Relaxed structures: amorphous SiO2/HfO2 with an oxide layer of 75% C and 25% Ge

Each slab has the added oxide between SiO2 below and HfO2 above. Learned potentials melted, quenched and relaxed it. DFT then relaxed only its middle, for up to 12 steps.

A slab (C6Ge2Hf24O112Si24), relaxed in r2SCAN:
168
Lattice="10.5 0 0 0 10.5 0 0 0 30" pbc="T T F"
O 1.498 8.148 5.146
O 9.318 9.075 5.248
O 4.139 8.991 5.276
O 6.758 9.815 5.516
O 3.448 6.298 5.566
Si 2.994 7.885 5.75
Si 0.307 8.926 5.938
O 0.81 10.486 6.041
Si 5.265 9.789 6.202
Si 8.231 9.89 6.175
O 5.073 0.924 6.377
O 8.931 0.849 6.566
O 4.364 3.748 6.607
O 0.397 2.699 6.819
Si 3.603 5.219 6.827
Si 0.012 1.104 6.929
Si 4.455 2.186 7.214
O 2.082 4.79 7.258
O 2.952 1.601 7.412
O 2.825 8.132 7.357
O 10.45 8.149 7.356
O 5.263 8.869 7.58
O 8.076 9.159 7.607
Si 1.056 3.74 7.927
O 4.382 6.175 7.935
O 8.307 6.559 8.027
Si 4.171 7.804 8.216
Si 9.045 8.014 8.185
O 0.596 0.721 8.427
O 5.297 2.321 8.613
Si 2.056 1.378 8.745
O 6.665 4.502 8.728
O 10.365 4.466 8.734
O 1.797 2.933 9.143
Si 7.562 5.768 9.211
Si 5.844 3.437 9.677
O 9.313 8.28 9.732
O 4.016 8.145 9.759
O 2.702 0.565 9.956
O 6.582 6.804 9.983
Si 10.183 4.786 10.295
O 8.672 5.366 10.346
O 4.542 3.864 10.609
O 0.837 5.872 10.591
O 6.424 10.491 10.763
O 6.949 3.13 10.872
Si 9.291 8.549 11.305
O 10.269 3.583 11.382
Si 3.946 8.217 11.365
Si 2.798 0.511 11.578
Si 6.671 6.997 11.596
O 9.368 10.116 11.655
O 2.746 7.253 11.808
C 6.554 0.193 11.901
Si 1.218 6.798 11.858
O 0.181 8.008 11.911
O 3.669 9.703 11.912
O 5.329 7.756 12.048
O 7.971 7.883 11.965
O 3.626 1.803 12.061
Si 4.144 3.328 12.127
O 1.361 0.401 12.3
Si 6.925 3.933 12.325
O 6.722 5.537 12.27
Si 10.339 0.172 12.842
O 2.968 4.197 12.811
Si 9.842 3.167 12.902
O 6.672 0.4 13.036
O 5.531 3.398 13.01
O 8.313 3.722 13.146
O 9.705 1.606 13.158
O 0.995 5.947 13.187
Si 1.774 4.684 13.801
O 0.544 3.613 13.92
O 10.184 9.706 14.12
O 8.674 6.848 14.628
O 5.24 6.257 14.752
O 3.448 2.103 15.079
O 2.451 5.172 15.198
O 1.385 7.865 15.224
C 8.374 5.971 15.313
C 5.133 5.444 15.575
Ge 0.381 9.222 15.661
O 7.774 0.893 15.932
O 8.025 5.088 16.003
O 5.129 10.252 15.975
C 3.125 2.306 16.169
Ge 1.626 6.415 16.198
O 1.036 0.24 16.269
O 5.057 4.627 16.402
O 0.158 5.505 16.444
C 5.538 9.256 16.414
C 7.204 1.666 16.573
O 5.96 8.263 16.84
O 9.825 8.928 17.048
O 6.575 2.421 17.21
O 2.791 2.533 17.27
O 9.589 2.559 17.291
O 2.55 7.006 17.536
Hf 10.21 0.754 17.685
Hf 9.867 4.447 17.907
O 3.936 9.966 18.802
O 8.738 10.37 18.828
O 7.937 4.6 18.864
O 9.976 6.268 18.914
O 1.076 4.204 18.993
O 0.868 1.412 19.132
O 4.336 4.458 19.135
Hf 3.019 8.225 19.076
Hf 9.582 8.313 19.216
O 1.04 9.113 19.244
Hf 6.259 3.51 19.362
O 4.732 2.071 19.488
Hf 2.763 3.058 19.543
O 4.751 7.374 19.635
O 7.793 7.671 19.756
O 7.342 2.106 20.221
Hf 4.396 0.35 20.483
O 2.446 6.823 20.478
Hf 1.172 0.114 20.628
Hf 7.904 0.313 20.616
Hf 0.79 5.686 20.594
Hf 4.273 5.817 20.61
Hf 8.246 5.919 20.558
O 2.687 1.562 20.856
O 6.263 4.785 20.958
O 6.186 9.954 21.023
O 2.652 4.351 21.1
O 9.7 4.489 21.125
O 9.94 7.17 21.06
O 2.842 9.521 21.099
O 9.746 9.901 21.086
O 0.996 0.41 22.747
O 4.481 0.403 22.741
O 8.001 0.405 22.746
O 0.997 5.66 22.742
O 4.497 5.656 22.745
O 7.979 5.659 22.747
O 0.991 3.137 22.944
O 4.49 3.126 22.928
O 7.986 3.132 22.934
O 0.996 8.383 22.934
O 4.494 8.379 22.936
O 7.997 8.383 22.944
Hf 2.744 4.25 23.225
Hf 9.738 4.247 23.227
Hf 6.236 4.252 23.229
Hf 2.745 9.5 23.227
Hf 6.244 9.494 23.226
Hf 9.748 9.501 23.233
Hf 0.992 1.664 24.33
Hf 4.488 1.663 24.323
Hf 7.989 1.666 24.325
Hf 0.996 6.916 24.325
Hf 4.493 6.912 24.329
Hf 7.992 6.912 24.331
O 2.74 0.372 24.702
O 6.238 0.372 24.689
O 9.746 0.373 24.704
O 2.745 5.622 24.696
O 6.238 5.62 24.707
O 9.741 5.622 24.693
O 2.745 2.814 24.753
O 6.236 2.812 24.753
O 9.734 2.813 24.752
O 2.743 8.064 24.755
O 6.242 8.062 24.756
O 9.748 8.062 24.756

A slab (C6Ge2Hf24O112Si24), relaxed in r2SCAN:
168
Lattice="10.5 0 0 0 10.5 0 0 0 30" pbc="T T F"
O 9.98 6.447 5.174
O 8.835 9.25 5.195
O 1.002 4.284 5.52
O 8.344 1.584 5.601
Si 9.176 7.733 5.813
O 3.7 4.014 5.938
O 8.813 4.104 5.916
O 4.013 0.08 5.976
O 2.123 1.965 6.041
Si 10.143 5.045 6.015
O 7.734 7.048 6.005
O 5.351 8.254 5.968
Si 8.335 0.041 6.124
O 6.27 3.27 6.186
Si 2.203 3.553 6.346
Si 7.845 2.907 6.437
O 1.362 9.98 6.4
O 6.756 10.362 6.463
Si 2.582 0.539 6.628
O 5.545 5.747 6.556
Si 5.262 9.753 6.592
Si 6.294 7.138 6.686
Si 5.084 4.227 6.754
O 10.095 8.07 7.109
O 9.394 0.018 7.379
Si 0.196 9.522 7.465
O 10.331 5.324 7.617
O 1.98 3.914 7.934
O 7.871 2.614 8.052
O 2.798 0.661 8.227
O 6.611 7.559 8.233
O 4.989 9.603 8.179
O 4.756 4.007 8.324
Si 0.583 4.335 8.664
O 10.26 2.956 8.836
O 0.914 9.46 8.914
Si 6 8.728 9.159
Si 8.783 2.584 9.372
Si 2.082 10.428 9.48
Si 4.994 4.816 9.698
O 7.226 9.519 9.844
O 8.642 1.132 10.025
O 0.761 4.981 10.133
O 1.516 1.152 10.34
O 6.342 5.195 10.26
O 5.111 8.083 10.32
O 3.638 5.266 10.45
O 2.972 9.501 10.421
O 8.395 3.612 10.56
Si 7.608 0.208 10.868
Si 4.072 8.78 11.347
O 6.272 0.924 11.389
Si 0.809 4.593 11.712
Si 1.757 1.55 11.878
O 1.34 3.102 11.98
Si 3.437 5.902 11.969
O 3.45 7.5 12.117
O 8.572 10.301 12.145
Si 8.521 3.795 12.153
O 5.075 2.751 12.295
O 3.234 1.214 12.374
O 9.828 4.77 12.395
O 1.925 5.524 12.434
O 7.429 7.469 12.384
O 4.739 9.801 12.364
Si 4.939 1.014 12.457
O 0.605 0.736 12.707
O 8.924 2.355 12.82
Si 9.515 0.849 12.942
O 7.179 4.31 12.928
O 4.636 5.316 12.9
Si 5.572 4.001 13.129
C 7.095 7.468 13.488
O 0.11 7.947 13.566
O 5.433 0.886 14.086
O 9.411 0.501 14.541
C 0.216 7.289 14.509
O 6.776 7.458 14.615
O 5.253 3.664 14.744
O 2.369 2.074 15.215
Ge 5.681 2.06 15.319
O 4.078 8.445 15.413
O 3.043 5.304 15.503
O 0.312 6.643 15.479
O 7.376 2.456 15.636
Ge 8.766 1.483 15.772
C 1.955 1.278 15.926
C 4.044 5.406 16.053
O 10.127 2.71 16.189
C 4.833 8.854 16.175
O 1.535 0.444 16.643
O 5.006 5.599 16.709
O 4.971 1.453 16.81
O 8.53 0.292 16.995
C 10.133 3.76 16.959
O 5.578 9.258 16.992
O 9.043 4.352 17.256
O 0.752 4.148 17.439
Hf 4.819 0.505 18.555
O 3.199 9.612 18.562
O 3.093 1.612 18.717
O 6.658 4.218 18.699
O 3.339 4.329 18.67
O 10.244 6.494 18.731
O 3.258 6.82 18.653
O 6.747 6.774 18.675
O 10.393 9.464 18.708
O 10.349 1.56 18.755
Hf 8.726 0.296 18.9
O 6.801 1.184 18.899
Hf 1.634 5.533 18.867
Hf 8.355 5.497 18.857
Hf 1.529 0.183 19.043
Hf 5.02 5.416 19.043
O 5.235 9.265 19.91
O 8.691 3.99 20.128
Hf 10.296 8.017 20.139
Hf 3.344 8.212 20.097
O 8.353 9.166 20.073
Hf 6.735 2.763 20.16
Hf 3.254 2.923 20.199
O 1.369 4.048 20.218
Hf 10.291 2.789 20.307
Hf 6.74 8.018 20.26
O 4.923 1.523 20.536
O 5.014 4.018 20.53
O 1.58 9.225 20.491
O 1.53 6.719 20.597
O 1.519 1.475 20.714
O 8.567 1.502 20.696
O 4.99 6.745 20.667
O 8.507 6.679 20.657
O 3.258 2.621 22.318
O 6.763 2.626 22.32
O 10.26 2.623 22.314
O 3.273 7.875 22.325
O 6.769 7.877 22.33
O 10.264 7.872 22.327
O 3.264 0.099 22.515
O 6.765 0.102 22.521
O 10.265 0.098 22.509
O 3.264 5.352 22.513
O 6.764 5.353 22.52
O 10.264 5.351 22.513
Hf 1.513 1.216 22.799
Hf 5.013 1.217 22.806
Hf 8.516 1.217 22.803
Hf 1.515 6.467 22.808
Hf 5.016 6.469 22.812
Hf 8.516 6.471 22.813
Hf 3.261 3.881 23.899
Hf 6.763 3.882 23.904
Hf 10.262 3.881 23.897
Hf 3.266 9.133 23.907
Hf 6.766 9.135 23.911
Hf 10.266 9.135 23.905
O 1.511 2.592 24.268
O 5.012 2.592 24.273
O 8.513 2.593 24.271
O 1.513 5.031 24.328
O 5.01 5.031 24.335
O 8.515 5.032 24.333
O 1.518 7.843 24.276
O 5.016 7.845 24.281
O 8.516 7.844 24.285
O 1.513 10.285 24.33
O 5.013 10.284 24.335
O 8.519 10.286 24.332

A slab (C6Ge2Hf24O112Si24), relaxed in r2SCAN:
168
Lattice="10.5 0 0 0 10.5 0 0 0 30" pbc="T T F"
O 6.786 10.088 5.21
O 1.712 0.873 5.338
O 9.535 0.22 5.415
O 4.285 0.281 5.403
O 4.627 8.132 5.469
O 4.343 5.45 5.716
O 7.779 2.079 5.769
O 3.583 2.873 5.762
O 2.183 6.984 5.784
Si 5.308 9.598 5.82
Si 8.001 0.454 5.948
Si 3.167 1.306 5.97
Si 0.483 0.132 6.149
O 9.868 6.897 6.094
Si 3.774 6.914 6.181
O 8.024 4.979 6.361
O 0.832 9.074 6.423
Si 4.42 4.039 6.544
Si 0.841 7.464 6.572
Si 7.532 3.424 6.693
O 5.934 3.531 6.751
Si 8.569 6.41 6.983
O 7.524 7.674 7.225
O 5.565 9.463 7.417
O 7.997 10.326 7.477
O 0.487 0.898 7.596
O 3.092 1.121 7.576
O 3.866 6.94 7.825
O 8.294 2.97 8.044
Si 7.041 9.083 7.979
O 3.903 4.361 8.059
O 1.005 6.893 8.096
Si 1.804 0.98 8.541
O 9.058 6.115 8.494
Si 3.947 5.738 8.932
Si 10.411 6.58 9.248
O 2.137 10.168 9.424
O 1.58 2.228 9.532
O 6.733 8.864 9.54
O 5.451 5.946 9.563
Si 8.032 2.766 9.659
O 6.505 3.25 9.905
O 8.17 1.216 10.15
O 0.423 5.369 10.175
O 2.944 5.721 10.165
O 10.219 7.903 10.154
O 3.96 2.746 10.4
O 8.937 3.619 10.728
Si 2.464 2.402 10.877
Si 5.856 9.031 10.918
O 4.313 9.605 10.872
Si 2.73 10.031 10.933
Si 1.739 5.204 11.101
Si 6.006 6.064 11.086
Ge 5.367 3.268 11.216
O 7.595 5.786 11.3
Si 8.236 0.346 11.531
Si 0.066 8.72 11.517
O 9.623 10.025 11.503
O 5.717 7.568 11.607
O 1.669 9.026 11.637
O 2.539 0.988 11.663
O 1.879 3.685 11.652
O 6.871 9.979 11.747
O 5.214 4.88 11.899
Si 8.523 4.619 11.953
O 1.657 6.152 12.394
O 5.761 2.151 12.487
O 8.267 1.3 12.848
O 9.755 5.235 12.781
O 10.177 7.827 12.806
O 7.674 3.818 13.095
Si 0.289 6.396 13.23
Si 7.129 2.325 13.347
O 3.225 10.173 14.392
O 0.717 6.376 14.779
O 6.61 1.966 14.866
O 6.989 9.456 14.854
O 1.108 2.824 15.113
C 3.577 9.455 15.23
O 10.031 9.064 15.729
C 1.892 2.317 15.803
C 6.989 9.111 15.949
C 7.168 2.011 16.069
O 3.945 8.726 16.056
O 8.284 2.61 16.153
O 9.06 5.317 16.43
Ge 0.077 6.099 16.355
O 2.693 1.819 16.477
C 0.294 8.876 16.639
O 6.555 1.451 16.998
O 6.969 8.725 17.052
O 1.151 9.614 17.23
O 0.322 7.616 17.306
O 0.962 4.959 17.355
Hf 9.37 3.641 17.578
O 0.17 2.235 17.907
O 6.711 5.203 17.972
C 6.627 6.25 18.523
O 5.565 6.992 18.786
O 8.004 2.94 18.909
O 5.002 3.004 18.891
O 2.739 6.841 19.017
O 7.756 6.95 18.977
O 5.316 10.322 19.034
O 2.657 10.398 19.088
Hf 6.329 1.644 19.195
Hf 1.565 8.607 19.153
O 7.855 10.394 19.166
Hf 1.434 5.261 19.334
Hf 1.32 1.475 19.35
O 2.234 3.362 19.358
Hf 6.568 8.813 19.421
O 9.942 4.651 19.561
O 0.207 9.948 19.79
O 0.304 7.058 20.005
O 10.255 1.822 20.641
Hf 3.97 3.32 20.553
Hf 8.973 6.71 20.617
Hf 9.084 0.061 20.679
Hf 8.862 3.317 20.688
Hf 4.035 6.759 20.657
Hf 3.953 10.37 20.658
O 4.96 5.073 20.768
O 5.1 1.564 20.922
O 5.196 8.546 20.862
O 2.574 8.623 21.031
O 8.064 8.574 21.015
O 2.543 1.508 21.117
O 7.704 1.641 21.119
O 2.431 5.242 21.133
O 7.94 5.096 21.183
O 8.977 3.35 22.775
O 3.726 3.354 22.779
O 8.976 6.848 22.775
O 3.726 6.852 22.777
O 8.975 10.348 22.776
O 3.726 10.351 22.777
O 1.198 3.35 22.974
O 6.448 3.349 22.972
O 6.447 6.849 22.971
O 1.198 6.851 22.972
O 6.447 10.35 22.971
O 1.198 10.351 22.973
Hf 2.31 1.601 23.262
Hf 7.56 1.599 23.257
Hf 2.311 5.102 23.261
Hf 7.561 5.099 23.258
Hf 2.312 8.601 23.26
Hf 7.56 8.6 23.258
Hf 4.975 3.349 24.363
Hf 10.223 3.349 24.361
Hf 4.974 6.849 24.361
Hf 10.223 6.849 24.361
Hf 4.974 10.349 24.362
Hf 10.224 10.348 24.362
O 3.677 1.603 24.736
O 8.926 1.602 24.733
O 3.677 5.106 24.737
O 8.927 5.101 24.734
O 3.677 8.602 24.736
O 8.926 8.6 24.733
O 0.869 1.599 24.785
O 6.119 1.599 24.784
O 0.867 5.1 24.783
O 6.119 5.098 24.783
O 0.869 8.6 24.785
O 6.12 8.599 24.781

A slab (C6Ge2Hf24O112Si24), relaxed in r2SCAN:
168
Lattice="10.5 0 0 0 10.5 0 0 0 30" pbc="T T F"
O 10.209 9.089 5.293
O 7.659 10.104 5.284
O 9.969 1.146 5.381
O 5.818 1.536 5.398
O 5.078 9.391 5.358
O 4.571 6.675 5.474
O 2.568 8.235 5.494
O 1.618 2.688 5.644
O 4.926 4.071 5.845
Si 9.177 10.267 5.814
Si 6.171 0 5.859
O 2.42 5.132 5.885
Si 4.148 8.184 5.948
O 7.561 3.459 6.033
Si 1.2 8.951 6.008
O 1.77 10.483 6.019
Si 0.911 1.338 6.15
Si 6.017 2.934 6.237
Si 4.015 5.354 6.262
Si 1.333 4.062 6.478
O 10.188 4.301 6.485
Si 8.727 3.839 7.122
O 0.701 8.116 7.312
O 6.209 0.022 7.489
O 9.097 10.41 7.454
O 4.386 8.223 7.57
O 0.667 1.459 7.749
O 5.759 2.565 7.808
O 4.184 5.686 7.871
O 1.819 3.884 8
O 8.077 5.046 7.983
O 8.884 2.545 8.095
Si 9.695 1.157 8.34
Si 5.887 1.155 8.599
Si 4.749 7.035 8.631
O 6.361 6.863 8.841
Si 0.97 7.788 8.846
O 1.417 6.235 9.056
Si 7.335 5.632 9.288
O 2.157 8.819 9.254
O 4.526 0.789 9.399
Si 1.738 4.678 9.379
O 7.033 1.281 9.748
O 9.85 0.75 9.871
O 10.272 8.103 9.891
O 6.351 4.629 10.124
O 4.109 7.422 10.104
O 0.557 3.961 10.237
O 3.106 4.445 10.22
O 8.552 5.977 10.302
Si 2.93 8.449 10.627
Si 4.237 0.693 10.994
O 3.464 9.814 11.312
Si 6.995 1.361 11.379
O 3.468 2.045 11.445
Si 9.846 0.672 11.479
Si 0.139 8.211 11.488
Si 3.347 3.664 11.625
O 1.753 7.827 11.605
Si 6.316 4.337 11.727
O 5.632 0.614 11.826
Si 0.459 3.587 11.818
O 6.971 2.875 11.938
Si 8.831 5.81 11.895
O 8.307 0.669 11.985
O 0.088 2.013 12.045
O 10.493 9.765 11.954
O 4.752 4.266 12.226
O 9.655 7.176 12.287
O 9.782 4.564 12.359
O 1.947 3.874 12.463
O 7.309 5.435 12.466
O 6.872 8.452 12.921
C 5.814 8.035 13.147
O 4.753 7.612 13.366
O 4.21 0.013 14.628
C 3.518 0.945 14.635
O 2.827 1.881 14.63
O 10.041 0.51 14.872
O 2.134 8.359 15.012
C 9.681 1.596 15.065
O 9.318 2.688 15.24
O 0.649 5.497 15.349
C 2.337 8.01 16.095
C 1.111 4.915 16.227
O 5.161 2.391 16.574
O 10.3 8.318 16.621
O 1.603 4.312 17.102
O 2.663 7.624 17.154
Ge 6.792 2.541 17.348
O 7.635 1.044 17.366
O 7.501 4.088 17.418
O 3.456 1.365 17.536
C 4.164 2.406 17.455
Ge 10.415 9.59 17.658
O 0.67 0.659 17.757
O 3.985 3.434 18.181
O 9.05 9.541 18.959
Hf 2.236 0.617 19.13
O 6.335 2.417 19.128
O 1.081 9.177 19.137
O 1.263 6.056 19.237
O 3.768 6.079 19.186
O 9.01 6.13 19.179
O 6.524 6.157 19.228
O 3.58 9.488 19.17
O 8.927 2.571 19.307
O 6.527 9.501 19.313
Hf 7.823 0.769 19.441
O 1.528 2.597 19.387
Hf 7.894 4.449 19.416
Hf 2.493 4.418 19.454
Hf 2.61 7.718 19.551
Hf 7.754 7.777 19.592
O 3.997 1.045 20.456
Hf 5.049 9.659 20.647
Hf 10.424 2.554 20.688
Hf 5.17 6.046 20.695
Hf 10.412 6.067 20.728
Hf 5.217 2.563 20.802
O 4.013 4.19 20.82
Hf 10.389 9.521 20.803
O 9.287 0.723 20.922
O 9.354 4.335 20.938
O 4.078 7.824 20.979
O 9.238 7.848 20.994
O 1.325 0.619 21.051
O 6.593 4.296 21.105
O 6.526 0.828 21.172
O 1.337 4.369 21.188
O 6.577 7.746 21.217
O 1.343 7.786 21.214
O 0.171 2.537 22.837
O 5.422 2.539 22.842
O 0.176 6.04 22.84
O 5.425 6.038 22.841
O 0.174 9.542 22.84
O 5.425 9.541 22.842
O 2.7 2.539 23.04
O 7.95 2.538 23.037
O 2.703 6.037 23.038
O 7.953 6.038 23.035
O 2.703 9.539 23.038
O 7.951 9.539 23.044
Hf 1.589 0.788 23.323
Hf 6.839 0.788 23.327
Hf 1.589 4.288 23.324
Hf 6.838 4.288 23.324
Hf 1.591 7.788 23.324
Hf 6.84 7.788 23.326
Hf 4.174 2.538 24.429
Hf 9.426 2.537 24.425
Hf 4.177 6.037 24.428
Hf 9.425 6.037 24.425
Hf 4.176 9.539 24.427
Hf 9.429 9.537 24.428
O 0.224 0.789 24.797
O 5.473 0.79 24.799
O 0.221 4.288 24.795
O 5.472 4.287 24.798
O 8.281 4.288 24.848
O 0.223 7.79 24.796
O 3.032 7.789 24.85
O 5.473 7.787 24.798
O 3.031 0.789 24.851
O 8.283 0.79 24.853
O 3.03 4.289 24.853
O 8.282 7.786 24.852

A slab (C6Ge2Hf24O112Si24), relaxed in r2SCAN:
168
Lattice="10.5 0 0 0 10.5 0 0 0 31" pbc="T T F"
O 7.376 3.233 5.437
O 6.539 0.26 5.846
Si 7.037 1.801 6.223
O 9.09 5.178 6.338
O 6.461 5.6 6.391
Si 7.638 4.477 6.478
O 8.537 1.467 6.75
O 10.352 9.984 6.807
O 4.227 7.091 6.851
O 6.605 8.215 6.91
O 0.634 2.072 7.031
O 5.668 2.308 6.962
O 10.481 7.232 7.066
Si 6.073 9.755 7.062
Si 5.798 6.813 7.221
O 4.453 9.65 7.199
Si 9.944 0.983 7.337
O 2.06 8.692 7.332
O 3.15 3.108 7.428
O 0.946 4.693 7.439
Si 10.15 5.696 7.463
Si 0.469 8.68 7.583
Si 3.575 8.362 7.669
Si 1.544 3.213 7.768
O 7.687 3.846 7.976
Si 4.573 2.698 8.088
O 6.627 10.364 8.478
O 5.784 6.479 8.828
O 9.738 0.863 8.937
O 4.537 1.378 9.044
O 5.279 3.87 9.003
O 9.519 5.755 8.956
O 0.088 8.867 9.165
O 3.736 7.984 9.258
O 1.504 2.949 9.356
Si 6.876 3.673 9.361
Si 5.978 0.838 9.61
O 6.96 2.123 9.863
Si 10.426 10.292 9.935
Si 4.729 6.923 10.005
O 1.448 0.338 10.167
O 7.605 4.67 10.423
Si 1.711 1.893 10.541
Si 8.979 5.585 10.462
O 3.851 5.782 10.814
O 5.761 0.071 10.999
O 5.643 7.621 11.137
O 3.157 2.059 11.232
O 8.691 7.006 11.222
O 9.499 10.28 11.245
O 10.157 4.883 11.333
O 0.559 2.278 11.596
Si 3.503 5.462 12.398
Si 5.876 0.156 12.61
O 1.881 5.574 12.679
Si 3.562 2.334 12.775
Si 0.292 5.143 12.811
Si 8.693 7.334 12.834
Si 5.659 7.609 12.755
Si 9.022 10.421 12.788
O 3.929 3.936 12.858
O 7.463 0.428 12.958
O 1.719 9.134 12.954
O 4.829 1.335 13.136
Si 0.584 2.218 13.201
O 4.439 6.579 13.207
O 5.455 9.18 13.205
O 7.123 7.094 13.293
O 9.068 8.859 13.288
O 9.815 6.302 13.463
O 10.033 0.991 13.568
O 2.174 1.992 13.632
O 0.145 3.733 13.662
C 2.3 9.448 13.897
O 7.155 3.44 14.002
C 7.617 4.187 14.776
O 2.909 9.789 14.807
O 8.065 4.933 15.559
O 1.838 4.952 16.078
O 3.918 4.115 16.53
C 2.853 4.959 16.692
O 8.539 7.939 16.677
O 1.206 8.395 16.705
C 8.728 9.08 16.718
O 4.813 9.114 16.798
O 8.882 10.238 16.771
O 10.069 3.222 17.014
C 4.14 9.973 17.164
C 10.025 4.306 17.383
O 3.491 0.38 17.533
O 3.207 5.802 17.731
O 9.98 5.402 17.788
Ge 4.774 4.809 17.952
O 6.345 5.384 18.033
Ge 1.238 8.485 18.337
O 2.498 9.135 19.439
O 0.052 9.246 19.432
O 4.28 4.222 19.534
O 1.208 6.978 19.507
O 1.268 1.349 19.819
O 4.859 1.726 19.771
O 8.19 1.795 19.757
O 8.375 7.043 19.759
O 1.221 4.456 19.888
O 8.347 4.553 19.862
O 4.736 6.75 19.905
O 4.96 9.732 19.868
O 8.099 9.821 19.854
Hf 6.725 5.925 20.027
Hf 3.186 0.526 20.05
Hf 9.836 0.578 20.078
Hf 2.892 5.814 20.149
Hf 10.009 5.786 20.167
Hf 6.524 0.578 20.294
Hf 1.249 8.54 21.236
Hf 1.264 3.039 21.324
Hf 4.749 3.151 21.31
Hf 8.249 3.182 21.314
Hf 4.734 8.337 21.289
Hf 8.324 8.449 21.292
O 3.045 2.034 21.518
O 9.983 2.062 21.523
O 2.866 7.288 21.538
O 6.567 7.379 21.488
O 6.399 4.607 21.598
O 10.122 7.295 21.555
O 6.501 2.075 21.681
O 3.062 4.576 21.759
O 10.001 4.574 21.8
O 2.978 9.873 21.756
O 10.034 9.903 21.766
O 6.53 9.841 21.861
O 1.259 3.445 23.433
O 4.753 3.446 23.431
O 8.256 3.45 23.427
O 1.254 8.696 23.43
O 4.762 8.697 23.428
O 8.252 8.698 23.43
O 1.255 0.721 23.63
O 4.758 0.721 23.623
O 8.256 0.726 23.614
O 1.258 5.97 23.625
O 4.756 5.973 23.621
O 8.255 5.973 23.622
Hf 3.007 4.856 23.917
Hf 6.505 4.857 23.912
Hf 10.006 4.859 23.913
Hf 3.005 10.108 23.913
Hf 6.508 10.105 23.912
Hf 10.003 10.108 23.913
Hf 1.256 2.194 25.017
Hf 4.758 2.19 25.014
Hf 8.256 2.192 25.009
Hf 1.256 7.442 25.013
Hf 4.757 7.442 25.012
Hf 8.255 7.443 25.014
O 3.008 1.043 25.44
O 6.51 1.041 25.437
O 10.001 1.044 25.44
O 3.005 3.484 25.391
O 6.504 3.483 25.383
O 10.004 3.486 25.384
O 3.008 6.294 25.44
O 6.504 6.292 25.439
O 10.006 6.294 25.439
O 3.006 8.735 25.381
O 6.505 8.734 25.388
O 10.001 8.735 25.385
